Relaxed surfaces of GaAlSb2 (P-4m2)

Miller indices refer to the conventional cell with roughly a = 4.3 Å, c = 6.1 Å. A slab's termination, or an adsorbate's site, needn't be the most stable one. Unless it was free, the lattice is the bulk crystal's, which may come from another functional.

A (112) slab with O added as an adsorbate (4 Al, 4 Ga, 1 O and 8 Sb atoms), relaxed in RPBE with the first 8 atoms held:
17
Lattice="6.2811 0 0 0 8.8801 0 0 0 20.9468" pbc="T T F"
Sb 1.544 0.001 5.605
Sb 1.529 4.437 5.611
Ga 2.834 6.654 6.439
Al 2.802 2.221 6.472
Al 0.194 0.003 7.972
Ga 0.176 4.44 7.989
Sb 4.875 2.213 8.176
Sb 4.877 6.669 8.195
Sb 1.786 4.448 10.203
Sb 1.695 8.849 10.277
Al 3.328 6.654 10.435
Ga 3.331 2.184 10.503
Ga 5.873 8.673 11.966
Al 6.217 4.623 12.108
Sb 4.56 6.538 12.858
Sb 4.512 1.877 12.978
O 6.08 3.141 12.963

A (112) slab with O added as an adsorbate (4 Al, 4 Ga, 1 O and 8 Sb atoms), relaxed in RPBE with the first 8 atoms held:
17
Lattice="6.2811 0 0 0 8.8801 0 0 0 20.9468" pbc="T T F"
Sb 1.544 0.001 5.605
Sb 1.529 4.437 5.611
Ga 2.834 6.654 6.439
Al 2.802 2.221 6.472
Al 0.194 0.003 7.972
Ga 0.176 4.44 7.989
Sb 4.875 2.213 8.176
Sb 4.877 6.669 8.195
Sb 1.827 8.867 10.152
Sb 1.668 4.462 10.319
Al 3.33 6.635 10.437
Ga 3.34 2.271 10.515
Al 5.801 4.67 11.963
Ga 6.271 8.661 12.05
O 6.213 1.4 12.901
Sb 4.555 6.832 12.876
Sb 4.529 2.513 12.982

A (112) slab (4 Al, 4 Ga and 8 Sb atoms), relaxed in RPBE with the first 8 atoms held:
16
Lattice="6.2811 0 0 0 8.8801 0 0 0 20.9468" pbc="T T F"
Sb 1.544 0.001 5.605
Sb 1.529 4.437 5.611
Ga 2.834 6.654 6.439
Al 2.802 2.221 6.472
Al 0.194 0.003 7.972
Ga 0.176 4.44 7.989
Sb 4.875 2.213 8.176
Sb 4.877 6.669 8.195
Sb 1.729 4.425 10.279
Sb 1.735 8.858 10.251
Ga 3.318 2.205 10.458
Al 3.324 6.636 10.467
Al 5.937 4.42 11.986
Ga 5.97 8.859 11.998
Sb 4.673 2.194 12.838
Sb 4.675 6.64 12.838

A (112) slab with CO added as an adsorbate (4 Al, 1 C, 4 Ga, 1 O and 8 Sb atoms), relaxed in RPBE with the first 8 atoms held:
18
Lattice="6.2811 0 0 0 8.8801 0 0 0 20.9468" pbc="T T F"
Sb 1.544 0.001 5.605
Sb 1.529 4.437 5.611
Ga 2.834 6.654 6.439
Al 2.802 2.221 6.472
Al 0.194 0.003 7.972
Ga 0.176 4.44 7.989
Sb 4.875 2.213 8.176
Sb 4.877 6.669 8.195
Sb 1.735 4.428 10.257
Sb 1.737 8.861 10.256
Ga 3.32 2.206 10.458
Al 3.326 6.642 10.463
Ga 5.973 8.856 12.006
Al 6.081 4.415 12.137
Sb 4.658 2.181 12.833
Sb 4.663 6.649 12.832
C 0.884 4.414 13.896
O 1.379 4.408 14.931

A (112) slab with CO added as an adsorbate (4 Al, 1 C, 4 Ga, 1 O and 8 Sb atoms), relaxed in RPBE with the first 8 atoms held:
18
Lattice="6.2811 0 0 0 8.8801 0 0 0 20.9468" pbc="T T F"
Sb 1.544 0.001 5.605
Sb 1.529 4.437 5.611
Ga 2.834 6.654 6.439
Al 2.802 2.221 6.472
Al 0.194 0.003 7.972
Ga 0.176 4.44 7.989
Sb 4.875 2.213 8.176
Sb 4.877 6.669 8.195
Sb 1.74 8.876 10.233
Sb 1.731 4.444 10.279
Ga 3.319 2.224 10.458
Al 3.328 6.656 10.463
Al 5.935 4.442 11.979
Ga 6.091 0.007 12.119
Sb 4.661 2.229 12.83
Sb 4.67 6.656 12.828
C 0.956 8.873 14.009
O 1.327 8.863 15.092
